Relaxed structures: amorphous Al0.5Y0.5O1.29N0.14 on 4H-SiC

The learned potential PET-MAD made the insulator by melting and quenching. DFT then relaxed each cell, the stacks only partly.

A periodic stack with two interfaces, and hydrogen caps where the channel is cut (Al22C120H24N8O66Si120Y22), relaxed in r2SCAN:
382
Lattice="9.2284 5.328 0 -9.2284 5.328 0 0 0 46.0568" pbc="T T T"
Si 1.577 2.628 0.028
Si -4.576 8.006 0.022
Si -6.11 5.251 0.056
Si -1.531 7.997 0.068
Si 1.517 7.999 0.132
C -3.071 1.786 0.571
C 0.005 1.782 0.596
C -4.574 4.414 0.648
C -1.521 4.446 0.6
C 1.567 4.429 0.583
C 4.67 4.452 0.61
C -6.107 7.069 0.606
C -3.06 7.106 0.646
C 3.082 7.083 0.578
C -1.491 9.788 0.568
C -7.677 4.444 0.681
C -0.006 7.104 0.671
Si -3.078 1.78 2.487
Si -0.003 1.778 2.496
Si -7.693 4.445 2.54
Si -4.601 4.432 2.516
Si -1.535 4.439 2.489
Si 1.541 4.438 2.488
Si 4.626 4.443 2.501
Si 7.699 4.446 2.491
Si -6.141 7.096 2.511
Si -3.074 7.101 2.521
Si -0.005 7.1 2.538
Si 3.082 7.096 2.501
C -1.538 0.888 3.142
C 1.538 0.888 3.142
C -6.152 3.552 3.142
C -3.076 3.552 3.142
C 0 3.552 3.142
C 3.076 3.552 3.142
C 6.152 3.552 3.142
C -4.614 6.216 3.142
C -1.538 6.216 3.142
C 1.538 6.216 3.142
C 4.614 6.216 3.142
C 0 8.88 3.142
Si -1.538 0.888 5.036
Si 1.538 0.888 5.036
Si -6.152 3.552 5.036
Si -3.076 3.552 5.036
Si 0 3.552 5.036
Si 3.076 3.552 5.036
Si 6.152 3.552 5.036
Si -4.614 6.216 5.036
Si -1.538 6.216 5.036
Si 1.538 6.216 5.036
Si 4.614 6.216 5.036
Si 0 8.88 5.036
C -3.076 1.776 5.666
C 0 1.776 5.666
C 3.076 1.776 5.666
C -7.69 4.44 5.666
C -4.614 4.44 5.666
C -1.538 4.44 5.666
C 1.538 4.44 5.666
C 4.614 4.44 5.666
C 7.69 4.44 5.666
C -3.076 7.104 5.666
C 0 7.104 5.666
C 3.076 7.104 5.666
Si -3.076 1.776 7.554
Si 0 1.776 7.554
Si 3.076 1.776 7.554
Si -7.69 4.44 7.554
Si -4.614 4.44 7.554
Si -1.538 4.44 7.554
Si 1.538 4.44 7.554
Si 4.614 4.44 7.554
Si 7.69 4.44 7.554
Si -3.076 7.104 7.554
Si 0 7.104 7.554
Si 3.076 7.104 7.554
C 0 0 8.178
C -4.614 2.664 8.178
C -1.538 2.664 8.178
C 1.538 2.664 8.178
C 4.614 2.664 8.178
C -6.152 5.328 8.178
C -3.076 5.328 8.178
C 0 5.328 8.178
C 3.076 5.328 8.178
C 6.152 5.328 8.178
C -1.538 7.992 8.178
C 1.538 7.992 8.178
Si 0 0 10.071
Si -4.614 2.664 10.071
Si -1.538 2.664 10.071
Si 1.538 2.664 10.071
Si 4.614 2.664 10.071
Si -6.152 5.328 10.071
Si -3.076 5.328 10.071
Si 0 5.328 10.071
Si 3.076 5.328 10.071
Si 6.152 5.328 10.071
Si -1.538 7.992 10.071
Si 1.538 7.992 10.071
C -3.076 1.776 10.702
C 0 1.776 10.702
C 3.076 1.776 10.702
C -7.69 4.44 10.702
C -4.614 4.44 10.702
C -1.538 4.44 10.702
C 1.538 4.44 10.702
C 4.614 4.44 10.702
C 7.69 4.44 10.702
C -3.076 7.104 10.702
C 0 7.104 10.702
C 3.076 7.104 10.702
H -3.076 1.776 11.772
H 0 1.776 11.772
H 3.076 1.776 11.772
H -7.69 4.44 11.772
H -4.614 4.44 11.772
H -1.538 4.44 11.772
H 1.538 4.44 11.772
H 4.614 4.44 11.772
H 7.69 4.44 11.772
H -3.076 7.104 11.772
H 0 7.104 11.772
H 3.076 7.104 11.772
H -3.076 1.776 15.632
H 0 1.776 15.632
H 3.076 1.776 15.632
H -7.69 4.44 15.632
H -4.614 4.44 15.632
H -1.538 4.44 15.632
H 1.538 4.44 15.632
H 4.614 4.44 15.632
H 7.69 4.44 15.632
H -3.076 7.104 15.632
H 0 7.104 15.632
H 3.076 7.104 15.632
C -3.076 1.776 16.702
C 0 1.776 16.702
C 3.076 1.776 16.702
C -7.69 4.44 16.702
C -4.614 4.44 16.702
C -1.538 4.44 16.702
C 1.538 4.44 16.702
C 4.614 4.44 16.702
C 7.69 4.44 16.702
C -3.076 7.104 16.702
C 0 7.104 16.702
C 3.076 7.104 16.702
Si 0 0 17.333
Si -4.614 2.664 17.333
Si -1.538 2.664 17.333
Si 1.538 2.664 17.333
Si 4.614 2.664 17.333
Si -6.152 5.328 17.333
Si -3.076 5.328 17.333
Si 0 5.328 17.333
Si 3.076 5.328 17.333
Si 6.152 5.328 17.333
Si -1.538 7.992 17.333
Si 1.538 7.992 17.333
C 0 0 19.227
C -4.614 2.664 19.227
C -1.538 2.664 19.227
C 1.538 2.664 19.227
C 4.614 2.664 19.227
C -6.152 5.328 19.227
C -3.076 5.328 19.227
C 0 5.328 19.227
C 3.076 5.328 19.227
C 6.152 5.328 19.227
C -1.538 7.992 19.227
C 1.538 7.992 19.227
Si -3.076 1.776 19.85
Si 0 1.776 19.85
Si 3.076 1.776 19.85
Si -7.69 4.44 19.85
Si -4.614 4.44 19.85
Si -1.538 4.44 19.85
Si 1.538 4.44 19.85
Si 4.614 4.44 19.85
Si 7.69 4.44 19.85
Si -3.076 7.104 19.85
Si 0 7.104 19.85
Si 3.076 7.104 19.85
C -3.076 1.776 21.738
C 0 1.776 21.738
C 3.076 1.776 21.738
C -7.69 4.44 21.738
C -4.614 4.44 21.738
C -1.538 4.44 21.738
C 1.538 4.44 21.738
C 4.614 4.44 21.738
C 7.69 4.44 21.738
C -3.076 7.104 21.738
C 0 7.104 21.738
C 3.076 7.104 21.738
Si -1.538 0.888 22.369
Si 1.538 0.888 22.369
Si -6.152 3.552 22.369
Si -3.076 3.552 22.369
Si 0 3.552 22.369
Si 3.076 3.552 22.369
Si 6.152 3.552 22.369
Si -4.614 6.216 22.369
Si -1.538 6.216 22.369
Si 1.538 6.216 22.369
Si 4.614 6.216 22.369
Si 0 8.88 22.369
C -1.538 0.888 24.262
C 1.538 0.888 24.262
C -6.152 3.552 24.262
C -3.076 3.552 24.262
C 0 3.552 24.262
C 3.076 3.552 24.262
C 6.152 3.552 24.262
C -4.614 6.216 24.262
C -1.538 6.216 24.262
C 1.538 6.216 24.262
C 4.614 6.216 24.262
C 0 8.88 24.262
Si -0.007 1.777 24.902
Si -4.623 4.44 24.894
Si -1.538 4.439 24.884
Si 1.527 4.44 24.896
Si 4.613 4.439 24.897
Si -7.681 4.454 24.904
Si -6.154 7.102 24.931
Si -3.083 7.107 24.881
Si -0.001 7.098 24.889
Si 3.058 7.101 24.872
Si 6.158 7.093 24.857
Si -1.542 9.764 24.927
C 3.003 7.105 26.746
C 6.148 7.077 26.707
C -0.037 1.79 26.802
C -4.637 4.42 26.81
C -1.565 4.442 26.777
C 1.485 4.438 26.793
C 4.597 4.446 26.774
C -7.68 4.491 26.8
C -3.109 7.104 26.755
C -0.016 7.096 26.791
C 3.065 1.782 26.873
C -1.548 9.753 26.881
Si -3.107 5.336 27.347
Si 4.587 7.919 27.257
Si -1.605 2.656 27.398
Si 1.494 2.672 27.428
Si -0.05 5.324 27.418
Si 3.032 5.314 27.403
Si 6.116 5.34 27.43
Si -1.57 7.933 27.421
Si 1.49 8.059 27.366
Si 0.007 0.035 27.456
Si 4.625 2.687 27.46
Si -6.129 5.336 27.551
O 4.63 7.633 28.847
O -1.745 2.716 29.038
O -3.088 5.347 29.003
O -1.616 7.653 29.043
O 1.316 8.236 29.023
O 0.144 0.114 29.076
O 4.725 2.742 29.101
O 1.412 2.775 29.081
N 3.016 5.288 29.092
O 5.992 5.406 29.095
O -5.96 5.313 29.214
O -0.204 5.35 29.169
Al 4.455 6.077 29.916
Al -1.822 6.081 30.041
Al 0.689 9.538 30.183
Y -3.746 3.628 30.251
Y 1.6 6.502 30.281
Y -0.227 3.305 30.442
Y 3.117 3.392 30.393
Y -2.676 9.049 30.599
Al -6.069 5.496 31.016
O 3.668 7.271 31.028
O -1.888 4.456 31.173
O -0.64 9.18 31.171
O 4.575 4.796 31.304
O -7.315 4.386 31.42
O -2.286 6.968 31.514
O 2.871 1.716 31.8
O 1.262 4.489 31.762
O -4.72 4.689 31.861
O 0.98 7.165 32.194
O 6.639 4.34 32.77
Y 2.959 8.175 32.928
Al 5.083 5.073 33.058
Y -2.921 5.341 33.121
Al 0.873 5.668 33.093
Y -0.945 8.178 33.139
O 4.916 6.797 33.408
O -0.723 5.747 33.803
Y 3.069 2.161 33.993
O -4.101 6.884 34.097
O 2.042 6.193 34.342
N 4.21 4.16 34.443
O 0.733 8.555 34.616
O -2.466 3.801 34.651
O -5.49 3.627 34.883
Al -3.762 8.281 35.23
O -2.033 8.519 35.242
Y -3.706 2.195 35.287
Al 2.923 5.046 35.447
O -7.096 6.146 35.445
O 1.561 3.816 35.651
Y -0.877 4.632 35.819
Al 1.595 7.403 35.834
Al -6.279 4.704 36.039
Y -0.512 9.812 36.028
O 7.23 6.286 36.13
O -4.69 7.728 36.644
O 0.234 6.514 36.74
N 3.029 6.348 36.799
O 1.885 8.874 36.891
O -2.374 5.937 36.99
Y 1.537 2.235 37.207
O -5.186 5.041 37.424
O -0.633 3.141 37.539
Al -4.029 6.394 37.558
O 0.34 0.492 37.675
Al -1.765 1.742 37.687
Al -1.164 6.965 37.785
O -3.283 2.692 38.12
O -1.09 8.714 38.091
Y 3.634 8.092 38.179
Y 1.45 5.581 38.505
Al -0.342 10.157 38.909
O 1.897 3.414 39.028
O 7.437 5.901 39.076
O -3.511 6.827 39.209
O -0.714 6.055 39.268
Y -2.245 4.168 39.632
N 2.35 7.179 39.787
O 0.397 9.42 40.254
Al 6.585 6.318 40.583
Al 2.215 2.941 40.679
Y -1.549 8.16 40.685
Al -4.177 6.577 40.828
O 4.916 5.983 40.991
O -5.884 6.968 41.023
O -3.717 4.888 41.098
Al 3.216 6.218 41.087
N -2.06 2.587 41.249
Al 1.515 8.29 41.152
O 2.768 4.495 41.417
O 7.19 4.966 41.636
O 0.992 2.422 41.889
O 0.045 7.554 42.015
N -3.254 7.678 41.993
O -6.878 4.211 42.155
O 2.633 7.123 42.439
Y 5.163 4.448 42.801
Y -1.01 1.187 42.921
Y -3.212 3.714 42.946
Y -6.913 6.232 42.952
Y 1.5 4.338 43.29
Al 2.843 8.533 43.571
Al -3.065 7.077 43.695
Al 0.008 7.213 43.721
N -3.123 5.412 44.304
O 6.339 5.418 44.33
O -8.982 5.452 44.343
N 0.059 5.526 44.311
O 4.451 8.06 44.333
O -1.627 2.713 44.351
O 3.277 5.09 44.355
O -1.536 7.888 44.421
O -4.411 8.039 44.419
O 1.692 2.534 44.453
O -6.158 4.935 44.5
O 1.379 8.079 44.522
Si -4.618 2.668 46.019
Si -1.535 2.694 46.007
Si -9.153 5.347 45.985
Si -3.062 5.326 45.994
Si 0.006 5.341 45.995
Si 3.136 5.282 45.986
Si 6.209 5.352 45.977

A periodic stack with two interfaces, and hydrogen caps where the channel is cut (Al22C120H24N8O66Si120Y22), relaxed in r2SCAN:
382
Lattice="9.2284 5.328 0 -9.2284 5.328 0 0 0 45.9144" pbc="T T T"
Si -1.549 2.624 -0.002
Si 1.514 2.658 0.038
Si 6.152 5.32 0.03
Si -1.595 7.971 -0.003
Si 4.574 2.644 0.077
Si 0.006 10.638 0.059
C -1.522 4.422 0.583
C 4.609 4.436 0.626
C -4.631 4.457 0.596
C 1.563 4.458 0.599
C -6.186 7.08 0.624
C -3.098 7.093 0.644
C -0.025 7.101 0.569
C 3.076 7.124 0.629
C 6.127 7.105 0.634
C -1.542 9.742 0.639
C 1.539 9.745 0.606
C -0.008 1.762 0.664
Si -0.002 1.773 2.529
Si -4.621 4.444 2.495
Si -1.534 4.434 2.494
Si 1.544 4.446 2.504
Si 4.612 4.443 2.519
Si -6.16 7.092 2.514
Si -3.077 7.101 2.522
Si -0.005 7.104 2.494
Si 3.076 7.109 2.51
Si 6.145 7.106 2.514
Si -1.539 9.759 2.522
Si 1.543 9.762 2.503
C -1.538 0.888 3.142
C 1.538 0.888 3.142
C -6.152 3.552 3.142
C -3.076 3.552 3.142
C 0 3.552 3.142
C 3.076 3.552 3.142
C 6.152 3.552 3.142
C -4.614 6.216 3.142
C -1.538 6.216 3.142
C 1.538 6.216 3.142
C 4.614 6.216 3.142
C 0 8.88 3.142
Si -1.538 0.888 5.036
Si 1.538 0.888 5.036
Si -6.152 3.552 5.036
Si -3.076 3.552 5.036
Si 0 3.552 5.036
Si 3.076 3.552 5.036
Si 6.152 3.552 5.036
Si -4.614 6.216 5.036
Si -1.538 6.216 5.036
Si 1.538 6.216 5.036
Si 4.614 6.216 5.036
Si 0 8.88 5.036
C -3.076 1.776 5.666
C 0 1.776 5.666
C 3.076 1.776 5.666
C -7.69 4.44 5.666
C -4.614 4.44 5.666
C -1.538 4.44 5.666
C 1.538 4.44 5.666
C 4.614 4.44 5.666
C 7.69 4.44 5.666
C -3.076 7.104 5.666
C 0 7.104 5.666
C 3.076 7.104 5.666
Si -3.076 1.776 7.554
Si 0 1.776 7.554
Si 3.076 1.776 7.554
Si -7.69 4.44 7.554
Si -4.614 4.44 7.554
Si -1.538 4.44 7.554
Si 1.538 4.44 7.554
Si 4.614 4.44 7.554
Si 7.69 4.44 7.554
Si -3.076 7.104 7.554
Si 0 7.104 7.554
Si 3.076 7.104 7.554
C 0 0 8.178
C -4.614 2.664 8.178
C -1.538 2.664 8.178
C 1.538 2.664 8.178
C 4.614 2.664 8.178
C -6.152 5.328 8.178
C -3.076 5.328 8.178
C 0 5.328 8.178
C 3.076 5.328 8.178
C 6.152 5.328 8.178
C -1.538 7.992 8.178
C 1.538 7.992 8.178
Si 0 0 10.071
Si -4.614 2.664 10.071
Si -1.538 2.664 10.071
Si 1.538 2.664 10.071
Si 4.614 2.664 10.071
Si -6.152 5.328 10.071
Si -3.076 5.328 10.071
Si 0 5.328 10.071
Si 3.076 5.328 10.071
Si 6.152 5.328 10.071
Si -1.538 7.992 10.071
Si 1.538 7.992 10.071
C -3.076 1.776 10.702
C 0 1.776 10.702
C 3.076 1.776 10.702
C -7.69 4.44 10.702
C -4.614 4.44 10.702
C -1.538 4.44 10.702
C 1.538 4.44 10.702
C 4.614 4.44 10.702
C 7.69 4.44 10.702
C -3.076 7.104 10.702
C 0 7.104 10.702
C 3.076 7.104 10.702
H -3.076 1.776 11.772
H 0 1.776 11.772
H 3.076 1.776 11.772
H -7.69 4.44 11.772
H -4.614 4.44 11.772
H -1.538 4.44 11.772
H 1.538 4.44 11.772
H 4.614 4.44 11.772
H 7.69 4.44 11.772
H -3.076 7.104 11.772
H 0 7.104 11.772
H 3.076 7.104 11.772
H -3.076 1.776 15.632
H 0 1.776 15.632
H 3.076 1.776 15.632
H -7.69 4.44 15.632
H -4.614 4.44 15.632
H -1.538 4.44 15.632
H 1.538 4.44 15.632
H 4.614 4.44 15.632
H 7.69 4.44 15.632
H -3.076 7.104 15.632
H 0 7.104 15.632
H 3.076 7.104 15.632
C -3.076 1.776 16.702
C 0 1.776 16.702
C 3.076 1.776 16.702
C -7.69 4.44 16.702
C -4.614 4.44 16.702
C -1.538 4.44 16.702
C 1.538 4.44 16.702
C 4.614 4.44 16.702
C 7.69 4.44 16.702
C -3.076 7.104 16.702
C 0 7.104 16.702
C 3.076 7.104 16.702
Si 0 0 17.333
Si -4.614 2.664 17.333
Si -1.538 2.664 17.333
Si 1.538 2.664 17.333
Si 4.614 2.664 17.333
Si -6.152 5.328 17.333
Si -3.076 5.328 17.333
Si 0 5.328 17.333
Si 3.076 5.328 17.333
Si 6.152 5.328 17.333
Si -1.538 7.992 17.333
Si 1.538 7.992 17.333
C 0 0 19.227
C -4.614 2.664 19.227
C -1.538 2.664 19.227
C 1.538 2.664 19.227
C 4.614 2.664 19.227
C -6.152 5.328 19.227
C -3.076 5.328 19.227
C 0 5.328 19.227
C 3.076 5.328 19.227
C 6.152 5.328 19.227
C -1.538 7.992 19.227
C 1.538 7.992 19.227
Si -3.076 1.776 19.85
Si 0 1.776 19.85
Si 3.076 1.776 19.85
Si -7.69 4.44 19.85
Si -4.614 4.44 19.85
Si -1.538 4.44 19.85
Si 1.538 4.44 19.85
Si 4.614 4.44 19.85
Si 7.69 4.44 19.85
Si -3.076 7.104 19.85
Si 0 7.104 19.85
Si 3.076 7.104 19.85
C -3.076 1.776 21.738
C 0 1.776 21.738
C 3.076 1.776 21.738
C -7.69 4.44 21.738
C -4.614 4.44 21.738
C -1.538 4.44 21.738
C 1.538 4.44 21.738
C 4.614 4.44 21.738
C 7.69 4.44 21.738
C -3.076 7.104 21.738
C 0 7.104 21.738
C 3.076 7.104 21.738
Si -1.538 0.888 22.369
Si 1.538 0.888 22.369
Si -6.152 3.552 22.369
Si -3.076 3.552 22.369
Si 0 3.552 22.369
Si 3.076 3.552 22.369
Si 6.152 3.552 22.369
Si -4.614 6.216 22.369
Si -1.538 6.216 22.369
Si 1.538 6.216 22.369
Si 4.614 6.216 22.369
Si 0 8.88 22.369
C -1.538 0.888 24.262
C 1.538 0.888 24.262
C -6.152 3.552 24.262
C -3.076 3.552 24.262
C 0 3.552 24.262
C 3.076 3.552 24.262
C 6.152 3.552 24.262
C -4.614 6.216 24.262
C -1.538 6.216 24.262
C 1.538 6.216 24.262
C 4.614 6.216 24.262
C 0 8.88 24.262
Si -0.01 1.777 24.865
Si -7.676 4.432 24.893
Si -1.533 4.444 24.932
Si 1.534 4.441 24.882
Si 4.617 4.449 24.859
Si -6.158 7.096 24.876
Si -3.073 7.096 24.895
Si 0.007 7.106 24.898
Si 3.09 7.108 24.906
Si 6.15 7.104 24.916
Si -1.543 9.763 24.858
Si -4.612 4.442 24.952
C -0.034 1.756 26.724
C 3.059 1.772 26.736
C 4.632 4.46 26.72
C -1.545 9.75 26.719
C -3.067 1.773 26.827
C 1.532 4.442 26.755
C -3.069 7.101 26.805
C 0.023 7.117 26.79
C 3.125 7.113 26.805
C 1.57 9.748 26.786
C -4.597 4.451 26.927
C -1.511 4.455 26.879
Si 1.473 2.643 27.347
Si 4.596 2.687 27.262
Si -0.009 10.619 27.252
Si 3.089 5.323 27.357
Si 6.176 5.304 27.386
Si -1.522 8.006 27.391
Si 1.583 7.971 27.43
Si -1.524 2.649 27.466
Si -4.566 2.653 27.543
Si -6.172 5.366 27.523
Si -3.041 5.351 27.528
Si 0.052 5.361 27.451
O 4.416 2.831 28.897
O 0.005 10.579 28.884
N 1.379 2.586 29.049
O 6.239 5.18 29.031
O -1.516 8.065 29.02
O -1.558 2.632 29.092
N 3.037 5.194 29.072
O 0.206 5.579 29.121
O 1.752 7.803 29.083
O -4.466 2.641 29.24
O -2.958 5.491 29.223
N -6.324 5.474 29.269
Al 2.827 3.45 29.509
Al 1.227 0.916 29.703
Al 1.755 6.165 29.979
Y -4.438 6.685 30.46
Y -1.276 9.782 30.477
Y -6.115 3.645 30.565
Y 4.776 5.225 30.597
Y -1.249 6.492 30.568
Y -2.683 2.863 30.772
O 0.309 0.667 31.206
O 3.467 3.362 31.164
O 3.042 6.688 31.239
O 0.086 8.03 31.25
O -2.861 7.977 31.49
O 6.551 6.091 31.615
O 1.066 4.886 31.666
O -4.698 5.024 31.745
O -0.993 3.147 32.306
Al 2.316 3.851 32.412
O 2.061 9.443 32.447
Al 0.099 1.755 32.514
O -1.38 5.95 32.783
Al 0.808 8.309 32.804
O 1.778 2.231 32.939
Al -0.242 4.658 32.953
Al 3.246 6.69 33.003
O 3.309 4.871 33.482
N 4.68 7.654 33.459
Y -5.957 5.451 33.551
O 1.653 7.045 33.654
Y -2.381 7.726 33.758
O -0.468 8.884 33.871
Y 6.444 6.346 34.015
O -0.472 1.094 34.056
O 5.798 4.289 34.279
O 0.634 4.311 34.452
O 3.85 2.224 34.922
Al -0.019 10.245 34.934
Al 4.201 4.055 34.968
Al -4.54 3.118 35.12
O -4.501 4.914 35.118
O -7.553 5.306 35.221
Y 1.487 2.367 35.285
Y 1.743 6.028 35.575
O -3.281 2.112 35.909
O -2.816 7.16 35.955
Al -4.446 6.41 36.187
O 3.293 8.04 36.179
O 8.11 4.722 36.261
N 3.452 4.876 36.412
O 0.732 2.008 37.145
O 0.589 7.006 37.076
Y -1.409 8.116 37.402
Y 4.615 6.65 37.489
Y -6.643 4.265 37.634
N -5.293 6.142 37.791
Y -0.833 0.79 38.03
O 0.211 9.565 38.601
Al 0.709 6.276 38.68
Y 1.97 2.723 38.846
O 6.303 6.139 38.757
O 0.926 4.61 39.028
O -1.039 6.529 39.05
O 3.701 8.135 38.966
O -2.628 8.628 39.607
O 0.116 1.846 39.721
Y -3.996 6.667 39.799
O 1.455 7.248 39.951
O 3.33 2.145 40.394
Y -0.464 8.314 40.419
Y -0.955 4.747 40.523
Al 3.073 7.672 40.569
O -3.086 4.665 40.653
Y 5.947 5.304 40.697
Al -0.036 1.591 41.411
N 3.967 6.459 41.698
O 7.669 6.093 41.868
O -0.665 6.433 41.856
O -0.21 3.262 42.023
O 2.992 8.878 42.004
O -7.941 5.989 42.089
O -4.06 6.602 42.17
O 5.229 3.908 42.284
O 2.323 4.05 42.351
O 0.031 8.904 42.351
Y 3.012 1.915 42.588
Y -4.018 4.429 42.637
Al 3.792 4.917 42.68
Al 1.409 9.789 43.128
Al -3.344 7.829 43.241
Al 0.806 3.978 43.258
Al -0.106 7.321 43.279
Al 3.199 7.428 43.277
Al 7.692 6.09 43.638
N 1.541 7.95 44.111
O -4.687 2.78 44.244
O -6.344 5.299 44.159
O 0.161 5.37 44.211
O -1.711 7.831 44.191
O -1.538 2.4 44.296
O 1.451 2.715 44.323
O -3.053 5.335 44.288
O 6.303 5.302 44.325
O 9.189 5.305 44.316
O 3.307 5.635 44.257
O -4.694 7.927 44.364
Si -6.185 5.317 45.83
Si 1.538 7.974 45.849
Si -4.616 2.689 45.902
Si -3.075 5.315 45.892
Si 0.016 5.32 45.887
Si 3.12 5.376 45.902
